Relaxed point defects in SbAs3B4 (Pmn21)

Each is one defect in a periodic cell, named by the atoms that it adds and removes. Nearby atoms may have rearranged, and its site needn't be the most stable one. Unless it was free, the lattice is the bulk crystal's, which may come from another functional.

One interstitial As atom (As25B32Sb8, charge +2, atomic moments summing to 0.6 μB), loosely relaxed in r2SCAN:
65
Lattice="6.8943 5.9718 -5.709 6.8943 -5.9718 -5.709 -6.8943 5.9718 -5.709" pbc="T T T"
B 6.907 5.017 -14.887
As 8.592 3.93 -14.284
As 5.177 3.978 -14.305
B 6.974 1.098 -12.244
B 1.798 3.93 -12.22
B 5.099 3.928 -12.221
B 8.718 3.914 -12.198
B 1.819 9.895 -12.201
B 3.448 6.994 -12.054
B 3.449 0.918 -12.034
B 10.343 0.965 -12.023
As 1.641 1.958 -11.521
As 5.258 1.957 -11.52
As 3.45 5.003 -11.516
As 8.638 2.002 -11.436
Sb 6.911 4.979 -11.433
As 1.723 7.99 -11.438
As 3.45 2.928 -9.903
B 3.449 -1.24 -9.371
B 1.575 2.056 -9.361
B 5.323 2.057 -9.359
B 1.61 8.006 -9.363
B 10.343 -1.115 -9.345
B -1.623 2.054 -9.349
B 8.52 2.055 -9.348
B 3.449 4.897 -9.289
B -1.632 8.028 -9.331
B 6.885 -0.955 -9.178
B -0.097 5.048 -9.182
B 6.995 5.049 -9.182
As 5.2 -2.042 -8.575
As 8.615 -1.994 -8.595
As -0.033 1.024 -8.552
As 6.931 1.024 -8.552
Sb 10.344 1.005 -8.588
As -1.748 3.961 -8.574
As 8.647 3.962 -8.573
As -0.003 7.023 -8.6
Sb 3.449 7.024 -8.562
Sb 3.448 0.783 -8.465
As 1.564 4.067 -8.489
As 5.336 4.067 -8.489
B 6.818 -4.873 -6.535
B 5.073 -2.057 -6.489
B 0.001 1.124 -6.476
B 6.896 1.124 -6.476
B -1.815 3.922 -6.493
B 1.812 3.923 -6.434
B 5.086 3.924 -6.434
B 3.448 0.938 -6.243
As 5.154 -3.969 -5.728
As 3.448 -1.073 -5.706
Sb 6.88 -0.992 -5.724
As -1.72 2.018 -5.729
As 1.725 2.004 -5.708
As 5.172 2.005 -5.709
As -3.445 4.901 -5.732
As 3.45 4.938 -5.723
Sb -0.008 4.985 -5.718
Sb 6.905 4.985 -5.718
B -1.606 2.034 -3.654
B 3.449 -1.147 -3.625
B 1.637 2.056 -3.622
Sb 3.45 0.975 -2.878
As 0.009 1.053 -2.892

One interstitial As atom (As25B32Sb8, charge -2, atomic moments summing to 0.4 μB), loosely relaxed in r2SCAN:
65
Lattice="6.8943 5.9718 -5.709 6.8943 -5.9718 -5.709 -6.8943 5.9718 -5.709" pbc="T T T"
B 6.932 4.73 -14.846
As 5.145 3.796 -14.306
As 8.679 3.872 -14.274
Sb 3.554 7.014 -14.313
As 6.351 6.231 -13.691
B 6.903 1.152 -12.205
B 5.086 3.883 -12.197
B 8.741 3.893 -12.184
B 1.844 3.992 -12.244
B 1.825 9.903 -12.16
B 3.448 0.955 -12.059
B 10.349 0.959 -12.055
B 3.481 6.962 -12.051
As 1.78 2.081 -11.517
As 3.5 4.962 -11.471
As 5.153 1.982 -11.423
As 8.645 1.992 -11.423
As 1.744 7.977 -11.438
Sb 0.008 10.992 -11.385
Sb 6.92 4.811 -11.234
B 1.781 2.3 -9.508
B -1.799 2.412 -9.549
B 3.613 4.94 -9.383
B -1.67 7.908 -9.372
B 1.665 7.968 -9.351
B 3.431 -1.1 -9.347
B 10.386 -1.114 -9.349
B 5.244 2.033 -9.327
B 8.541 2.038 -9.329
B 6.905 -0.896 -9.236
B 0.02 5.074 -9.177
B 6.898 4.958 -9.025
As 0.001 2.28 -8.687
As 5.196 -1.911 -8.605
As 8.611 -1.925 -8.611
Sb 3.371 1.03 -8.6
As 6.898 1.067 -8.602
As -1.893 4.213 -8.623
As 1.902 4.159 -8.636
As 0.011 7.03 -8.59
Sb 3.502 6.992 -8.594
As 8.606 3.947 -8.533
As 5.189 3.956 -8.535
B 6.896 -4.777 -6.459
B 5.073 -1.96 -6.541
B 6.902 1.137 -6.508
B -1.84 3.943 -6.531
B 1.86 3.936 -6.541
B 5.083 3.931 -6.453
B 3.429 0.978 -6.344
B 0.01 0.933 -6.167
As 5.123 -3.869 -5.827
Sb 0.012 4.989 -5.808
As 3.424 -1.007 -5.743
Sb 6.909 -0.968 -5.727
As -1.707 2.018 -5.676
As 1.728 2.009 -5.724
As 5.163 1.993 -5.74
As -3.453 4.936 -5.72
As 3.467 4.933 -5.722
B 3.276 -1.024 -3.66
B -1.62 2.136 -3.6
B 1.612 2.131 -3.628
Sb 3.376 1.02 -2.889
As -0.002 1.072 -2.853

One interstitial Sb atom (As24B32Sb9, charge +1), loosely relaxed in r2SCAN:
65
Lattice="6.8943 5.9718 -5.709 6.8943 -5.9718 -5.709 -6.8943 5.9718 -5.709" pbc="T T T"
B 6.922 5 -14.872
As 5.201 3.964 -14.279
As 8.638 3.953 -14.282
B 7.103 1.086 -12.244
B 5.144 3.928 -12.196
B 8.74 3.922 -12.196
B 1.794 4.102 -12.189
B 1.859 9.937 -12.196
B 3.861 0.753 -12.124
B 10.236 0.916 -12.04
B 3.485 7.021 -12.03
As 5.502 1.954 -11.479
As 8.668 2.014 -11.423
Sb 6.943 4.978 -11.41
As 3.509 5.058 -11.426
As 1.755 8.032 -11.431
Sb 0.022 10.959 -11.415
As 0.53 2.449 -11.07
Sb 2.96 2.336 -11.027
B -1.652 2.028 -9.351
B 5.32 2.022 -9.353
B 1.658 8.028 -9.356
B 3.48 -1.17 -9.344
B 10.362 -1.127 -9.312
B 8.546 2.056 -9.336
B 3.474 4.859 -9.335
B -1.594 8.029 -9.336
B 1.583 2.067 -9.184
B 0.017 5.038 -9.159
B 6.916 5.007 -9.157
B 6.923 -0.95 -9.145
As 5.209 -2.016 -8.565
As 8.629 -2.011 -8.551
Sb 10.334 0.994 -8.558
As 6.942 1.055 -8.56
As -1.693 3.951 -8.582
As 5.198 3.957 -8.578
As 8.639 3.972 -8.569
Sb -3.387 6.937 -8.587
As 0.052 7.025 -8.594
Sb 3.458 6.973 -8.576
Sb 3.51 0.904 -8.501
As -0.044 0.993 -8.517
As 1.739 4.017 -8.498
B 6.634 -4.919 -6.527
B 5.056 -2.042 -6.484
B 6.911 1.237 -6.499
B -1.732 3.879 -6.483
B 5.086 3.939 -6.478
B 0.025 1.107 -6.44
B 1.849 3.915 -6.425
B 3.477 0.956 -6.252
As 4.939 -4.009 -5.748
As 3.453 -1.046 -5.71
Sb 6.84 -0.838 -5.714
As -1.67 2.011 -5.702
As 1.751 1.999 -5.677
As 5.184 2.052 -5.707
As -3.35 4.855 -5.723
As 3.458 4.925 -5.696
Sb 0.051 4.981 -5.697
B 3.471 -1.144 -3.633
B -1.603 2.047 -3.626
B 1.653 2.03 -3.56
As -0.004 1.031 -2.862

One interstitial Sb atom (As24B32Sb9, charge +3), loosely relaxed in r2SCAN:
65
Lattice="6.8943 5.9718 -5.709 6.8943 -5.9718 -5.709 -6.8943 5.9718 -5.709" pbc="T T T"
B 6.939 4.881 -14.933
As 5.189 3.856 -14.385
As 8.669 3.937 -14.324
As 5.205 5.974 -12.768
B 1.787 3.924 -12.255
B 8.814 3.907 -12.259
B 6.93 1.141 -12.239
B 5.09 3.876 -12.213
B 1.859 9.91 -12.208
B 3.469 0.971 -12.066
B 10.366 0.961 -12.054
B 3.423 6.953 -12.059
As 1.781 2.03 -11.484
As 8.645 2.012 -11.471
As 5.205 1.963 -11.426
As 3.356 4.857 -11.37
As 1.71 8.014 -11.435
Sb 7.08 4.902 -11.307
B 3.471 -1.107 -9.371
B 10.348 -1.136 -9.381
B 5.305 2.05 -9.352
B -1.702 2.147 -9.422
B 8.454 2.11 -9.398
B 1.841 2.175 -9.439
B -1.608 7.927 -9.393
B 1.66 7.999 -9.361
B 3.494 4.88 -9.307
B 6.916 -0.925 -9.204
B 0.03 5.025 -9.203
B 6.909 5.034 -9.099
Sb 0.112 1.102 -8.699
Sb 10.254 1.055 -8.721
As 5.203 -1.952 -8.586
As 8.617 -1.981 -8.608
Sb 3.51 1.003 -8.596
As 6.91 1.06 -8.6
As -1.716 4.023 -8.611
As 1.759 4.017 -8.59
As 5.198 3.959 -8.578
As 8.641 3.985 -8.576
As 0.034 7.001 -8.606
Sb 3.478 6.984 -8.589
B 6.916 -4.831 -6.481
B 5.102 -2.016 -6.516
B 6.918 1.14 -6.521
B 1.838 3.937 -6.505
B 5.092 3.921 -6.497
B -1.804 4.01 -6.529
B 0.052 1.178 -6.388
B 3.476 0.961 -6.343
As 5.17 -3.933 -5.777
As 3.47 4.931 -5.756
Sb 6.914 4.97 -5.764
As 3.492 -1.026 -5.747
Sb 6.904 -0.969 -5.748
As 1.816 2.038 -5.689
As 5.191 1.998 -5.749
As -3.436 4.971 -5.74
Sb 0.038 5.018 -5.746
As -1.695 2.182 -5.629
B 3.448 -1.1 -3.662
B -1.605 2.094 -3.571
B 1.662 2.069 -3.622
Sb 3.46 0.982 -2.886
As 0.03 1.074 -2.86

One interstitial Sb atom (As24B32Sb9, charge -1), loosely relaxed in r2SCAN:
65
Lattice="6.8943 5.9718 -5.709 6.8943 -5.9718 -5.709 -6.8943 5.9718 -5.709" pbc="T T T"
B 6.9 4.985 -14.868
As 5.173 3.944 -14.26
As 8.629 3.934 -14.292
Sb 3.474 6.932 -14.281
B 1.694 4.205 -12.361
B 6.949 1.115 -12.18
B 5.042 3.863 -12.177
B 8.695 3.89 -12.191
B 1.87 9.871 -12.183
B 3.834 0.729 -12.056
B 10.218 0.924 -12.033
B 3.445 6.865 -12.024
As 0.667 2.69 -11.611
As 5.279 1.962 -11.404
As 8.606 1.981 -11.422
As 3.398 4.86 -11.438
Sb 6.879 4.897 -11.415
As 1.741 7.97 -11.425
Sb 2.132 1.021 -10.808
B 10.362 -1.134 -9.368
B -1.583 1.996 -9.366
B 3.496 -1.186 -9.326
B 5.308 2.027 -9.311
B 8.554 2.025 -9.335
B 3.443 4.795 -9.341
B -1.617 8.01 -9.29
B 1.631 7.99 -9.34
B 6.88 -0.953 -9.186
B 0.022 5.006 -9.174
B 6.901 4.958 -9.178
B 1.792 1.928 -8.873
As 5.206 -2.063 -8.557
As 8.613 -1.956 -8.648
As 6.928 1.059 -8.564
As -1.678 3.906 -8.605
As 5.174 3.938 -8.562
As 8.628 3.931 -8.554
Sb 3.425 6.917 -8.58
As 0.028 0.987 -8.473
As 1.749 3.926 -8.522
Sb -3.43 6.926 -8.528
As 0.014 6.999 -8.548
Sb 3.632 0.889 -8.319
B 6.557 -4.858 -6.684
B 5.024 -2.032 -6.466
B 6.859 1.291 -6.492
B -1.694 3.758 -6.524
B 5.044 3.934 -6.478
B 0.004 1.028 -6.412
B 1.832 3.914 -6.438
B 3.508 0.911 -6.128
As 4.964 -4.005 -5.746
As 3.408 -1.076 -5.66
Sb 6.785 -0.762 -5.722
As -1.709 1.903 -5.719
As 1.742 1.973 -5.669
As 5.161 2.078 -5.651
As -3.268 4.725 -5.748
As 3.445 4.932 -5.726
Sb 0.015 4.958 -5.723
Sb 6.912 5.011 -5.727
B -1.654 2.003 -3.661
B 3.455 -1.171 -3.59
B 1.62 2.034 -3.57
As -0.052 0.987 -2.955

One interstitial Sb atom (As24B32Sb9, charge -3), loosely relaxed in r2SCAN:
65
Lattice="6.8943 5.9718 -5.709 6.8943 -5.9718 -5.709 -6.8943 5.9718 -5.709" pbc="T T T"
B 6.939 4.692 -14.855
As 5.15 3.76 -14.307
As 8.683 3.847 -14.273
Sb 3.528 7.009 -14.305
As 6.331 6.177 -13.71
B 6.901 1.151 -12.205
B 5.096 3.868 -12.201
B 8.732 3.883 -12.187
B 1.846 3.999 -12.239
B 1.827 9.891 -12.156
B 3.446 0.957 -12.064
B 10.35 0.962 -12.059
B 3.483 6.961 -12.046
As 1.798 2.094 -11.509
As 3.522 4.957 -11.481
As 5.154 1.975 -11.423
As 8.64 1.987 -11.421
Sb 0.019 4.989 -11.406
As 1.742 7.965 -11.432
Sb 0.011 10.98 -11.388
Sb 6.919 4.812 -11.234
B -1.974 2.469 -9.553
B 1.923 2.35 -9.518
B 3.726 4.964 -9.408
B -1.669 7.869 -9.374
B 3.427 -1.103 -9.334
B 10.394 -1.123 -9.339
B 6.904 -0.898 -9.258
B 5.26 2.021 -9.326
B 8.528 2.026 -9.327
B 1.666 7.938 -9.347
B 0.044 4.996 -9.149
B 6.901 4.956 -9.009
As 2.055 4.204 -8.656
As 5.201 -1.905 -8.601
As 8.606 -1.917 -8.61
Sb 3.4 1.03 -8.591
As 6.898 1.054 -8.612
Sb -0.007 2.441 -8.631
As -2.039 4.273 -8.643
As 0.014 6.976 -8.587
Sb 3.529 6.997 -8.6
As 5.219 3.945 -8.533
As 8.576 3.933 -8.527
B 1.901 3.937 -6.557
B 5.072 -1.954 -6.529
B 6.902 1.119 -6.511
B -1.879 3.944 -6.55
B 5.087 3.922 -6.451
B 6.894 -4.767 -6.425
B 3.427 0.979 -6.338
B 0.005 0.945 -6.187
Sb 0.013 4.974 -5.858
As 5.097 -3.855 -5.807
As 3.401 -1.008 -5.749
As -1.715 2.029 -5.68
As 1.733 2.021 -5.723
As 5.166 1.981 -5.738
As -3.462 4.94 -5.708
As 3.482 4.937 -5.711
B 3.154 -1.002 -3.685
B -1.609 2.152 -3.598
B 1.603 2.15 -3.624
Sb 3.352 1.025 -2.896
As -0.002 1.078 -2.837

One interstitial Sb atom (As24B32Sb9, charge +2, atomic moments summing to 0.6 μB), loosely relaxed in r2SCAN:
65
Lattice="6.8943 5.9718 -5.709 6.8943 -5.9718 -5.709 -6.8943 5.9718 -5.709" pbc="T T T"
B 6.931 4.865 -14.942
As 5.191 3.823 -14.416
As 8.664 3.934 -14.327
As 5.154 5.886 -12.637
B 5.088 3.824 -12.294
B 1.778 3.912 -12.257
B 8.815 3.904 -12.256
B 6.938 1.15 -12.242
B 1.859 9.925 -12.21
B 3.465 0.974 -12.067
B 10.378 0.965 -12.055
B 3.43 7.011 -12.031
As 1.769 2.022 -11.48
As 8.652 2.013 -11.469
As 5.205 1.969 -11.431
As 3.314 4.876 -11.361
As 1.698 8.026 -11.441
Sb 7.115 4.947 -11.3
B 3.468 -1.105 -9.37
B 10.358 -1.14 -9.392
B 5.305 2.046 -9.357
B -1.704 2.14 -9.411
B 1.804 2.15 -9.431
B 8.476 2.097 -9.392
B -1.607 7.911 -9.427
B 1.662 7.997 -9.363
B 3.496 4.872 -9.31
B 6.923 -0.923 -9.207
B 0.035 5.022 -9.202
B 6.913 5.032 -9.102
Sb 10.279 1.038 -8.694
Sb 0.074 1.069 -8.654
As 8.625 -1.982 -8.614
As 5.205 -1.943 -8.581
Sb 3.5 1.005 -8.605
As 6.917 1.059 -8.608
As -1.712 4.021 -8.603
As 1.76 4.004 -8.592
As 5.203 3.955 -8.587
As 8.645 3.98 -8.575
As 0.035 7.001 -8.614
Sb 3.488 6.984 -8.593
B 6.906 -4.831 -6.483
B 5.102 -2.003 -6.514
B 6.914 1.14 -6.53
B 5.097 3.91 -6.508
B -1.79 4.04 -6.515
B 1.85 3.954 -6.508
B 3.471 0.964 -6.354
B 0.053 1.199 -6.363
As 5.172 -3.92 -5.769
As 5.186 1.981 -5.773
As 3.483 4.939 -5.762
Sb 6.913 4.972 -5.765
As 3.491 -1.021 -5.749
Sb 6.903 -0.965 -5.747
As 1.818 2.057 -5.698
As -3.434 4.978 -5.739
Sb 0.053 5.034 -5.748
As -1.701 2.214 -5.627
B 3.45 -1.101 -3.66
B -1.601 2.113 -3.573
B 1.665 2.071 -3.627
Sb 3.462 0.984 -2.892
As 0.028 1.079 -2.863

One interstitial Sb atom (As24B32Sb9, charge -2, atomic moments summing to 0.4 μB), loosely relaxed in r2SCAN:
65
Lattice="6.8943 5.9718 -5.709 6.8943 -5.9718 -5.709 -6.8943 5.9718 -5.709" pbc="T T T"
B 6.93 4.702 -14.849
As 5.14 3.76 -14.312
As 8.679 3.862 -14.272
Sb 3.524 7.007 -14.313
As 6.288 6.143 -13.665
B 6.903 1.147 -12.21
B 5.094 3.875 -12.199
B 8.739 3.891 -12.185
B 1.849 3.997 -12.25
B 1.821 9.897 -12.155
B 3.45 0.951 -12.067
B 10.348 0.957 -12.063
B 3.48 6.962 -12.051
As 1.797 2.09 -11.52
As 3.514 4.963 -11.479
As 5.156 1.975 -11.423
As 8.642 1.989 -11.424
Sb 0.018 4.994 -11.429
As 1.741 7.971 -11.433
Sb 0.01 10.987 -11.378
Sb 6.925 4.816 -11.226
B -1.938 2.453 -9.564
B 1.917 2.337 -9.529
B 10.388 -1.122 -9.35
B 3.683 4.968 -9.401
B -1.672 7.876 -9.381
B 3.428 -1.102 -9.346
B 5.266 2.026 -9.327
B 8.529 2.033 -9.33
B 1.666 7.956 -9.349
B 6.903 -0.894 -9.245
B 0.032 5.039 -9.172
B 6.902 4.955 -9.015
As 5.198 -1.905 -8.604
As 8.607 -1.92 -8.615
Sb 3.409 1.024 -8.598
As 6.903 1.061 -8.604
Sb 0.005 2.347 -8.616
As 1.995 4.2 -8.649
As -1.979 4.259 -8.634
As 0.014 7.004 -8.593
Sb 3.516 7.002 -8.597
As 8.586 3.94 -8.527
As 5.21 3.951 -8.534
B 5.071 -1.955 -6.539
B 6.904 1.129 -6.509
B -1.852 3.944 -6.538
B 1.876 3.941 -6.548
B 5.092 3.928 -6.452
B 6.894 -4.774 -6.439
B 3.43 0.98 -6.344
B 0.005 0.942 -6.166
As 5.104 -3.859 -5.82
Sb 0.013 4.983 -5.825
As 3.413 -1.002 -5.747
As -1.717 2.024 -5.668
As 1.736 2.016 -5.718
As 5.167 1.986 -5.742
As -3.461 4.937 -5.716
As 3.478 4.934 -5.72
B 3.203 -1.001 -3.675
B -1.615 2.145 -3.593
B 1.608 2.141 -3.624
Sb 3.361 1.025 -2.892
As -0.001 1.073 -2.842

One interstitial B atom (As24B33Sb8, charge +3), loosely relaxed in r2SCAN:
65
Lattice="6.8943 5.9718 -5.709 6.8943 -5.9718 -5.709 -6.8943 5.9718 -5.709" pbc="T T T"
B 6.895 4.902 -14.89
As 5.152 3.934 -14.264
As 8.641 3.926 -14.262
B 6.902 1.152 -12.173
B 5.073 3.923 -12.182
B 8.722 3.918 -12.179
B 1.836 3.958 -12.186
B 1.824 9.905 -12.183
B 3.49 0.934 -12.024
B 10.317 0.924 -12.018
B 3.453 6.953 -12.007
As 1.78 2.001 -11.514
As 5.17 2.009 -11.413
As 8.625 2.007 -11.406
As 3.457 4.941 -11.414
Sb 6.895 4.943 -11.392
Sb 0.005 4.967 -11.394
As 1.723 7.985 -11.408
B -0.102 2.397 -9.629
B -1.658 2.109 -9.374
B 1.5 2.198 -9.447
B 3.415 -1.114 -9.342
B 10.365 -1.122 -9.343
B 5.237 2.065 -9.335
B 8.504 2.057 -9.326
B 3.486 4.854 -9.339
B -1.644 8.014 -9.334
B 1.64 8.008 -9.33
B 6.893 -0.949 -9.159
B 6.904 5.02 -9.154
B 0.017 5.096 -9.135
As 5.173 -1.962 -8.555
As 8.631 -1.974 -8.558
Sb 3.418 0.998 -8.563
As 5.197 3.984 -8.554
As 8.62 3.977 -8.552
Sb -3.438 6.96 -8.564
Sb 3.453 6.967 -8.563
As 6.878 1.039 -8.537
Sb 10.319 0.983 -8.546
As -1.715 4.083 -8.51
As 1.755 4.081 -8.523
As 0.002 7.062 -8.548
As 0.007 0.793 -8.392
B 6.915 -4.835 -6.505
B 5.069 -2.008 -6.472
B 6.896 1.133 -6.462
B 5.087 3.929 -6.475
B 0 1.105 -6.377
B -1.804 3.935 -6.441
B 1.821 3.935 -6.449
B 3.44 0.976 -6.31
As 5.136 -3.968 -5.806
As 3.436 -1.032 -5.715
As -1.735 2.019 -5.691
As 1.734 2.021 -5.694
As 5.166 2.009 -5.705
As -3.448 4.919 -5.708
As 3.454 4.913 -5.706
Sb 0.007 5.009 -5.699
Sb 6.897 4.985 -5.72
B 3.43 -1.129 -3.641
B -1.64 2.069 -3.611
B 1.639 2.056 -3.614
As 0.006 1.066 -2.872

One interstitial B atom (As24B33Sb8, charge +1), loosely relaxed in r2SCAN:
65
Lattice="6.8943 5.9718 -5.709 6.8943 -5.9718 -5.709 -6.8943 5.9718 -5.709" pbc="T T T"
B 6.923 4.998 -14.875
As 8.632 3.943 -14.265
As 5.194 3.953 -14.274
Sb 3.47 6.944 -14.266
B 6.955 1.121 -12.194
B 5.089 3.901 -12.188
B 8.723 3.914 -12.179
B 1.768 4.096 -12.238
B 1.867 9.901 -12.186
B 10.282 0.949 -12.018
B 3.459 6.909 -12.014
B 3.634 0.847 -11.854
As 5.303 2.006 -11.4
As 8.632 2.003 -11.413
As 1.092 2.394 -11.407
As 3.462 4.911 -11.418
Sb 6.909 4.961 -11.423
As 1.743 7.985 -11.417
Sb 0.041 10.964 -11.422
B 2.635 1.417 -10.709
B 1.535 2.102 -9.453
B 3.499 -1.225 -9.326
B 10.363 -1.134 -9.335
B -1.614 2.024 -9.335
B 8.564 2.045 -9.325
B 5.366 2.062 -9.324
B 3.477 4.833 -9.332
B -1.635 8.002 -9.31
B 1.637 8.008 -9.333
B 6.907 -0.95 -9.176
B 0.028 5.015 -9.164
B 6.921 5.001 -9.165
As 5.223 -2.049 -8.55
As 8.619 -1.985 -8.591
Sb 3.597 0.903 -8.616
As 0.011 1.009 -8.563
As -1.687 3.948 -8.581
As 1.762 3.97 -8.558
As 5.208 3.97 -8.555
As 8.647 3.963 -8.564
As 0.016 7.01 -8.564
Sb 3.446 6.95 -8.567
As 6.951 1.048 -8.55
Sb -3.453 6.97 -8.451
B 6.714 -4.873 -6.53
B 5.077 -2.046 -6.464
B 0.022 1.102 -6.472
B 6.881 1.211 -6.477
B -1.748 3.856 -6.495
B 1.847 3.909 -6.466
B 5.088 3.955 -6.466
B 3.431 0.974 -6.308
As 5.055 -3.983 -5.71
As 3.448 -1.036 -5.708
Sb 6.851 -0.864 -5.712
As -1.704 1.964 -5.717
As 1.732 2.001 -5.69
As 5.155 2.053 -5.705
As -3.345 4.803 -5.697
As 3.458 4.937 -5.712
Sb 0.029 4.977 -5.723
B 3.473 -1.107 -3.604
B -1.619 2.016 -3.635
B 1.634 2.041 -3.579
As -0.011 1.021 -2.88

One interstitial B atom (As24B33Sb8, charge +2, atomic moments summing to 0.6 μB), loosely relaxed in r2SCAN:
65
Lattice="6.8943 5.9718 -5.709 6.8943 -5.9718 -5.709 -6.8943 5.9718 -5.709" pbc="T T T"
B 6.895 4.904 -14.886
As 5.148 3.928 -14.264
As 8.639 3.927 -14.264
Sb 3.461 6.96 -14.265
B 6.893 1.146 -12.175
B 5.066 3.92 -12.178
B 8.72 3.92 -12.178
B 1.826 3.954 -12.188
B 1.82 9.901 -12.18
B 3.482 0.931 -12.025
B 10.303 0.931 -12.027
B 3.453 6.941 -12.011
As 1.773 2.008 -11.509
As 5.165 2.007 -11.413
As 8.621 2.008 -11.413
As 3.454 4.943 -11.422
Sb 6.892 4.937 -11.386
Sb 0 4.977 -11.403
As 1.728 7.985 -11.415
B -0.006 2.375 -9.612
B -1.606 2.179 -9.426
B 1.595 2.174 -9.421
B 3.427 -1.118 -9.336
B 10.36 -1.118 -9.337
B 5.256 2.062 -9.327
B 8.53 2.062 -9.328
B 3.476 4.864 -9.341
B -1.639 8.012 -9.333
B 1.637 8.011 -9.333
B 6.893 -0.936 -9.159
B 6.893 5.015 -9.145
B -0.002 5.084 -9.143
As 5.174 -1.97 -8.561
As 8.613 -1.97 -8.56
Sb 3.431 0.988 -8.555
As 5.179 3.977 -8.554
As 8.607 3.976 -8.554
Sb 3.447 6.968 -8.57
As -0.001 7.052 -8.553
As 6.893 1.047 -8.539
As -1.745 4.076 -8.528
As 1.741 4.074 -8.527
As 0.006 0.784 -8.375
B 6.892 -4.841 -6.493
B 5.067 -2.015 -6.48
B 6.893 1.132 -6.463
B 5.072 3.929 -6.471
B 0 1.099 -6.366
B -1.817 3.932 -6.45
B 1.814 3.932 -6.449
B 3.439 0.969 -6.301
As 5.117 -3.962 -5.802
As 3.439 -1.029 -5.713
As -1.739 2.02 -5.69
As 1.736 2.02 -5.688
As 5.165 2.013 -5.706
As -3.451 4.922 -5.705
As 3.448 4.922 -5.706
Sb -0.001 5.004 -5.702
Sb 6.894 4.982 -5.719
B 3.415 -1.107 -3.631
B -1.633 2.069 -3.607
B 1.631 2.07 -3.606
Sb 3.444 0.998 -2.859
As -0.001 1.057 -2.868

As in place of one B atom (As25B31Sb8, charge +2), loosely relaxed in r2SCAN:
64
Lattice="6.8943 5.9718 -5.709 6.8943 -5.9718 -5.709 -6.8943 5.9718 -5.709" pbc="T T T"
B 6.892 5.021 -14.875
As 5.159 4.006 -14.271
As 8.626 4.008 -14.27
B 1.862 3.897 -12.218
B 5.071 3.935 -12.183
B 8.714 3.935 -12.183
B 1.812 9.909 -12.186
B 6.892 1.168 -12.143
B 3.452 0.954 -12.016
B 10.332 0.954 -12.016
B 3.439 6.925 -12.01
As 1.731 1.995 -11.43
As 5.148 2.025 -11.407
As 8.636 2.025 -11.407
As 3.449 4.931 -11.424
Sb 6.893 4.984 -11.422
As 1.732 7.995 -11.428
B 3.452 -1.12 -9.343
B 10.333 -1.121 -9.343
B -1.639 1.991 -9.344
B 1.634 1.992 -9.343
B 5.262 2.064 -9.331
B 8.524 2.064 -9.331
B 3.496 4.842 -9.341
B -1.668 8.071 -9.344
B 1.664 8.072 -9.343
B 6.893 -0.962 -9.177
As -0.003 5.044 -9.209
B 6.893 5.028 -9.168
As 5.153 -2.028 -8.598
As 8.633 -2.03 -8.599
As -0.002 1.031 -8.556
Sb 3.477 0.97 -8.56
Sb 10.309 0.968 -8.559
As 6.893 1.067 -8.601
As 5.206 3.976 -8.564
As 8.579 3.976 -8.564
Sb -3.443 6.951 -8.56
Sb 3.439 6.952 -8.559
As -1.929 3.819 -8.505
As 1.925 3.82 -8.505
As -0.002 7.292 -8.5
B 6.893 -4.848 -6.478
B 5.03 -2.075 -6.508
B -0.002 1.125 -6.472
B 6.892 1.182 -6.512
B 5.077 3.938 -6.478
B -1.847 3.905 -6.435
B 1.843 3.905 -6.436
B 3.451 0.953 -6.302
Sb 6.894 -0.987 -6.01
As 5.16 -3.977 -5.722
As 3.442 -1.04 -5.717
As -1.734 1.985 -5.698
As 1.73 1.985 -5.698
As 5.158 2.024 -5.72
As -3.462 4.939 -5.707
As 3.457 4.939 -5.707
Sb -0.002 4.985 -5.747
Sb 6.892 4.988 -5.711
B 3.395 -1.132 -3.634
B -1.632 2.023 -3.62
B 1.629 2.022 -3.62
As -0.002 1.041 -2.854

As in place of one B atom (As25B31Sb8, charge +1, atomic moments summing to 0.5 μB), loosely relaxed in r2SCAN:
64
Lattice="6.8943 5.9718 -5.709 6.8943 -5.9718 -5.709 -6.8943 5.9718 -5.709" pbc="T T T"
B 6.892 5.032 -14.875
As 5.151 4.014 -14.274
As 8.634 4.015 -14.274
B 6.893 1.196 -12.162
B 1.846 3.904 -12.211
B 5.071 3.938 -12.188
B 8.714 3.939 -12.188
B 1.812 9.914 -12.192
B 3.456 0.953 -12.021
B 10.329 0.953 -12.021
B 3.44 6.924 -12.011
As 1.736 1.995 -11.433
As 5.151 2.03 -11.409
As 8.634 2.031 -11.409
As 3.45 4.929 -11.429
Sb 6.892 4.989 -11.422
As 1.733 8.001 -11.433
B -1.671 8.093 -9.35
B 1.666 8.094 -9.35
B 3.464 -1.128 -9.335
B 10.321 -1.129 -9.336
B -1.663 1.973 -9.347
B 1.659 1.972 -9.348
B 5.264 2.068 -9.331
B 8.521 2.067 -9.33
B 3.519 4.834 -9.35
B 6.892 -0.964 -9.204
B 6.893 5.029 -9.162
As -0.002 5.027 -9.083
As 5.168 -2.03 -8.595
As 8.617 -2.031 -8.595
As -0.002 1.045 -8.562
Sb 3.483 0.961 -8.562
Sb 10.302 0.96 -8.562
As 6.893 1.058 -8.602
As 5.216 3.983 -8.568
As 8.57 3.983 -8.568
Sb -3.437 6.949 -8.567
Sb 3.433 6.95 -8.567
As -2.014 3.781 -8.509
As 2.01 3.781 -8.51
As -0.002 7.342 -8.515
B 6.892 -4.845 -6.475
B 5.045 -2.068 -6.501
B -0.002 1.131 -6.474
B 6.893 1.169 -6.507
B -1.875 3.891 -6.453
B 1.871 3.89 -6.453
B 5.078 3.942 -6.483
B 3.451 0.952 -6.302
Sb 6.893 -0.984 -5.911
Sb -0.002 4.983 -5.802
As 5.155 -3.976 -5.723
As 3.441 -1.042 -5.72
As -1.736 1.986 -5.693
As 1.733 1.986 -5.693
As 5.159 2.03 -5.724
As -3.462 4.936 -5.701
As 3.458 4.937 -5.702
Sb 6.892 4.989 -5.713
B 3.371 -1.138 -3.641
B -1.63 2.022 -3.615
B 1.625 2.021 -3.615
As -0.002 1.038 -2.853
